Relaxed surfaces of V4C (I41/amd)

Miller indices refer to the conventional cell with roughly a = 6.6 Å, c = 5.5 Å. A slab's termination, or an adsorbate's site, needn't be the most stable one. Unless it was free, the lattice is the bulk crystal's, which may come from another functional.

A (101) slab (4 C and 16 V atoms), relaxed in RPBE:
20
Lattice="5.4455 0 0 -1.4128 5.259 0 0 0 21.6986" pbc="T T F"
V 1.517 0.925 7.412
V 3.737 3.398 7.597
V 3.931 0.701 7.98
V 0.946 3.91 7.98
C 0.048 2.051 8.237
C 2.798 4.118 9.243
V 0.238 0.255 9.55
V 1.832 2.334 9.55
V 4.519 2.798 9.84
V 2.722 0.001 10.173
V 2.929 4.017 11.526
V 1.132 1.22 11.858
V 3.819 1.684 12.148
V -0.032 3.763 12.148
C 1.44 5.159 12.456
C 0.158 1.967 13.462
V 4.705 0.107 13.719
V 1.721 3.316 13.719
V 1.915 0.62 14.102
V 4.134 3.093 14.287

A (101) slab with CO added as an adsorbate (9 C, 1 O and 32 V atoms), relaxed in RPBE with the first 20 atoms held:
42
Lattice="4.0327 5.259 0 -6.8583 5.259 0 0 0 21.6986" pbc="T T F"
V -5.341 6.184 6.162
V 0.104 6.184 6.162
V -1.709 3.398 6.347
V -3.122 8.657 6.347
V -4.5 3.91 6.73
V 0.946 3.91 6.73
V -2.928 5.96 6.73
V 2.518 5.96 6.73
C 0.048 2.051 6.987
C -1.365 7.31 6.987
C -2.647 4.118 7.993
C 2.798 4.118 7.993
V -6.621 5.514 8.3
V -1.175 5.514 8.3
V -5.026 7.593 8.3
V 0.419 7.593 8.3
V -0.926 2.798 8.59
V -2.339 8.057 8.59
V -4.136 5.26 8.923
V 1.309 5.26 8.923
V -2.526 4.025 10.275
V 2.923 4.022 10.256
V -5.707 6.464 10.606
V -0.286 6.482 10.62
V -1.631 1.697 10.9
V -0.045 3.764 10.901
V -3.044 6.949 10.871
V -1.452 9.025 10.871
C -3.983 5.142 11.245
C 1.437 5.161 11.168
C 0.196 1.937 12.2
C -1.259 7.229 12.23
V 1.709 3.333 12.449
V 3.273 5.373 12.449
V -3.805 3.339 12.565
V -2.195 5.438 12.565
V 0.555 5.836 12.844
V -4.947 5.881 12.886
V -2.745 8.368 13.007
V -1.189 2.999 13.204
C -2.523 4.021 14.077
O -3.584 4.835 14.164

A (101) slab with CO added as an adsorbate (9 C, 1 O and 32 V atoms), relaxed in RPBE with the first 20 atoms held:
42
Lattice="4.0327 5.259 0 -6.8583 5.259 0 0 0 21.6986" pbc="T T F"
V -5.341 6.184 6.162
V 0.104 6.184 6.162
V -1.709 3.398 6.347
V -3.122 8.657 6.347
V -4.5 3.91 6.73
V 0.946 3.91 6.73
V -2.928 5.96 6.73
V 2.518 5.96 6.73
C 0.048 2.051 6.987
C -1.365 7.31 6.987
C -2.647 4.118 7.993
C 2.798 4.118 7.993
V -6.621 5.514 8.3
V -1.175 5.514 8.3
V -5.026 7.593 8.3
V 0.419 7.593 8.3
V -0.926 2.798 8.59
V -2.339 8.057 8.59
V -4.136 5.26 8.923
V 1.309 5.26 8.923
V -2.494 4.049 10.277
V 3.009 4.148 10.264
V -5.768 6.436 10.625
V -0.296 6.481 10.569
V 0.013 3.77 10.85
V -1.405 8.998 10.836
V -3.052 6.954 10.862
V -1.643 1.721 11.003
C -4.006 5.147 11.2
C 1.445 5.185 11.226
C 0.199 1.994 12.228
C -1.247 7.23 12.172
V 1.87 3.274 12.326
V -3.656 3.268 12.529
V -2.241 5.427 12.5
V 3.105 5.54 12.757
V -4.974 5.824 12.831
V 0.375 5.816 12.88
V -2.628 8.473 12.973
V -0.981 3.383 13.098
C -2.416 2.061 13.579
O 1.851 6.126 14.236

A (101) slab with CO added as an adsorbate (9 C, 1 O and 32 V atoms), relaxed in RPBE with the first 20 atoms held:
42
Lattice="4.0327 5.259 0 -6.8583 5.259 0 0 0 21.6986" pbc="T T F"
V -5.341 6.184 6.162
V 0.104 6.184 6.162
V -1.709 3.398 6.347
V -3.122 8.657 6.347
V -4.5 3.91 6.73
V 0.946 3.91 6.73
V -2.928 5.96 6.73
V 2.518 5.96 6.73
C 0.048 2.051 6.987
C -1.365 7.31 6.987
C -2.647 4.118 7.993
C 2.798 4.118 7.993
V -6.621 5.514 8.3
V -1.175 5.514 8.3
V -5.026 7.593 8.3
V 0.419 7.593 8.3
V -0.926 2.798 8.59
V -2.339 8.057 8.59
V -4.136 5.26 8.923
V 1.309 5.26 8.923
V -2.522 4.021 10.283
V 2.932 4.016 10.265
V -5.743 6.491 10.584
V -0.292 6.485 10.617
V -1.625 1.687 10.879
V -0.034 3.759 10.878
V -3.059 6.967 10.923
V -1.474 9.034 10.923
C -4.025 5.173 11.158
C 1.435 5.162 11.174
C 0.171 1.956 12.197
C -1.261 7.23 12.223
V -3.725 3.289 12.53
V 1.701 3.339 12.452
V -2.126 5.371 12.529
V 3.264 5.379 12.452
V 0.544 5.845 12.843
V -4.899 5.843 12.918
V -2.748 8.369 13.043
V -1.268 3.06 13.067
C -3.641 4.88 13.97
O -2.622 4.097 14.299

A (101) slab (8 C and 32 V atoms), relaxed in RPBE with the first 20 atoms held:
40
Lattice="4.0327 5.259 0 -6.8583 5.259 0 0 0 21.6986" pbc="T T F"
V -5.341 6.184 6.162
V 0.104 6.184 6.162
V -1.709 3.398 6.347
V -3.122 8.657 6.347
V -4.5 3.91 6.73
V 0.946 3.91 6.73
V -2.928 5.96 6.73
V 2.518 5.96 6.73
C 0.048 2.051 6.987
C -1.365 7.31 6.987
C -2.647 4.118 7.993
C 2.798 4.118 7.993
V -6.621 5.514 8.3
V -1.175 5.514 8.3
V -5.026 7.593 8.3
V 0.419 7.593 8.3
V -0.926 2.798 8.59
V -2.339 8.057 8.59
V -4.136 5.26 8.923
V 1.309 5.26 8.923
V -2.519 4.016 10.276
V 2.927 4.017 10.277
V -5.728 6.482 10.607
V -0.282 6.482 10.607
V -1.628 1.687 10.9
V -0.034 3.766 10.895
V -3.039 6.946 10.898
V -1.447 9.027 10.898
C -4.006 5.163 11.206
C 1.438 5.162 11.205
C 0.157 1.968 12.21
C -1.254 7.229 12.209
V -3.727 3.32 12.468
V 1.715 3.32 12.466
V -2.15 5.367 12.465
V 3.291 5.367 12.469
V -4.947 5.879 12.85
V 0.501 5.881 12.852
V -1.305 3.102 13.037
V -2.721 8.357 13.036

A (101) slab with H added as an adsorbate (8 C, 1 H and 32 V atoms), relaxed in RPBE with the first 20 atoms held:
41
Lattice="4.0327 5.259 0 -6.8583 5.259 0 0 0 21.6986" pbc="T T F"
V -5.341 6.184 6.162
V 0.104 6.184 6.162
V -1.709 3.398 6.347
V -3.122 8.657 6.347
V -4.5 3.91 6.73
V 0.946 3.91 6.73
V -2.928 5.96 6.73
V 2.518 5.96 6.73
C 0.048 2.051 6.987
C -1.365 7.31 6.987
C -2.647 4.118 7.993
C 2.798 4.118 7.993
V -6.621 5.514 8.3
V -1.175 5.514 8.3
V -5.026 7.593 8.3
V 0.419 7.593 8.3
V -0.926 2.798 8.59
V -2.339 8.057 8.59
V -4.136 5.26 8.923
V 1.309 5.26 8.923
V -2.521 4.023 10.279
V 2.927 4.018 10.274
V -5.725 6.48 10.605
V -0.281 6.482 10.602
V -1.628 1.686 10.887
V -0.034 3.767 10.886
V -3.048 6.95 10.91
V -1.454 9.031 10.911
C -4.001 5.157 11.228
C 1.435 5.164 11.191
C 0.166 1.962 12.213
C -1.262 7.232 12.193
V -3.708 3.282 12.475
V 1.701 3.342 12.466
V -2.114 5.36 12.474
V 3.266 5.379 12.467
V -4.993 5.916 12.832
V 0.522 5.872 12.854
V -1.312 3.092 13.008
V -2.732 8.364 13.021
H -2.747 4.194 13.803

A (101) slab with H added as an adsorbate (8 C, 1 H and 32 V atoms), relaxed in RPBE with the first 20 atoms held:
41
Lattice="4.0327 5.259 0 -6.8583 5.259 0 0 0 21.6986" pbc="T T F"
V -5.341 6.184 6.162
V 0.104 6.184 6.162
V -1.709 3.398 6.347
V -3.122 8.657 6.347
V -4.5 3.91 6.73
V 0.946 3.91 6.73
V -2.928 5.96 6.73
V 2.518 5.96 6.73
C 0.048 2.051 6.987
C -1.365 7.31 6.987
C -2.647 4.118 7.993
C 2.798 4.118 7.993
V -6.621 5.514 8.3
V -1.175 5.514 8.3
V -5.026 7.593 8.3
V 0.419 7.593 8.3
V -0.926 2.798 8.59
V -2.339 8.057 8.59
V -4.136 5.26 8.923
V 1.309 5.26 8.923
V -2.531 4.002 10.274
V 2.92 4.009 10.275
V -5.723 6.485 10.612
V -0.282 6.479 10.612
V -1.632 1.677 10.894
V -0.05 3.775 10.897
V -3.039 6.93 10.888
V -1.451 9.018 10.895
C 1.446 5.146 11.218
C -4.015 5.157 11.208
C 0.153 1.991 12.189
C -1.263 7.227 12.213
V -2.132 5.348 12.443
V -3.747 3.329 12.483
V 1.732 3.344 12.495
V 3.325 5.36 12.452
V -4.91 5.937 12.861
V 0.531 5.906 12.853
V -1.333 3.059 13.038
V -2.737 8.317 13.071
H -4.335 7.521 13.818

A (101) slab with H added as an adsorbate (8 C, 1 H and 32 V atoms), relaxed in RPBE with the first 20 atoms held:
41
Lattice="4.0327 5.259 0 -6.8583 5.259 0 0 0 21.6986" pbc="T T F"
V -5.341 6.184 6.162
V 0.104 6.184 6.162
V -1.709 3.398 6.347
V -3.122 8.657 6.347
V -4.5 3.91 6.73
V 0.946 3.91 6.73
V -2.928 5.96 6.73
V 2.518 5.96 6.73
C 0.048 2.051 6.987
C -1.365 7.31 6.987
C -2.647 4.118 7.993
C 2.798 4.118 7.993
V -6.621 5.514 8.3
V -1.175 5.514 8.3
V -5.026 7.593 8.3
V 0.419 7.593 8.3
V -0.926 2.798 8.59
V -2.339 8.057 8.59
V -4.136 5.26 8.923
V 1.309 5.26 8.923
V -2.52 4.018 10.286
V 2.923 4.019 10.275
V -5.725 6.477 10.607
V -0.278 6.477 10.602
V -1.626 1.687 10.899
V -0.036 3.762 10.898
V -3.038 6.944 10.9
V -1.446 9.02 10.899
C -4.019 5.169 11.177
C 1.435 5.162 11.202
C 0.181 1.949 12.227
C -1.244 7.216 12.218
V -3.758 3.343 12.495
V 1.708 3.333 12.466
V -2.187 5.39 12.494
V 3.277 5.368 12.462
V 0.503 5.875 12.85
V -4.949 5.879 12.857
V -1.291 3.076 13.004
V -2.725 8.354 13.008
H -3.521 4.791 13.716
